Crystal record: Zr2Mo3Ir (P63/mmc)

This crystal was modelled from Zr2V3Ir (P63/mmc; itself a constructed crystal) by replacing V by Mo.

Method
The geometry is from r2SCAN (VASP, 500 eV cutoff) under symmetry constraints. Values from PBEsol (VASP) and the machine-learned potential PET-OMAD-S follow a separate relaxation.

Computing times, on virtual CPUs of a shared Intel Xeon server
Method | k-points | One run
r2SCAN (VASP) | 8×8×4 | 2.8 min on 8 CPUs
PBEsol (VASP) | 8×8×4 | 2.3 min on 4 CPUs
MS-B86bl (VASP) | 8×8×4 | 4.1 min on 4 CPUs
PET-OMAD-S | n/a | under 1 s on 1 CPU
One run is the wall time to compute the 12-atom cell from scratch, at fixed geometry with those k-points, plus any analysis of its bands, orbitals and charges, which differs between methods.

The density of states is a broadened average over interpolated bands, and can be 20% or more from the value at the Fermi level itself.

Structure
Hexagonal, P63/mmc (No. 194), with a = 5.215 Å, c = 9.058 Å
Mo 6h (0.3414, 0.1707, 1/4)
Zr 4f (1/3, 2/3, 0.059)
Ir 2a (0, 0, 0)

Stability
At 0 K, PET-OMAD-S finds no imaginary vibration in a supercell of 48 atoms.

Properties
Method | Formation energy (eV/atom) | Volume per atom (Å³) | Bulk modulus (GPa) | Density of states within 0.4 eV of E_F (states/eV per atom)
r2SCAN | −0.378 | 17.78 | n/a | 0.77
PBEsol | −0.350 | 17.37 | n/a | 0.83
PET-OMAD-S | −0.363 | 17.32 | 195 | n/a

It has no band gap in r2SCAN, and the states at the Fermi level are mainly Mo d and Zr d.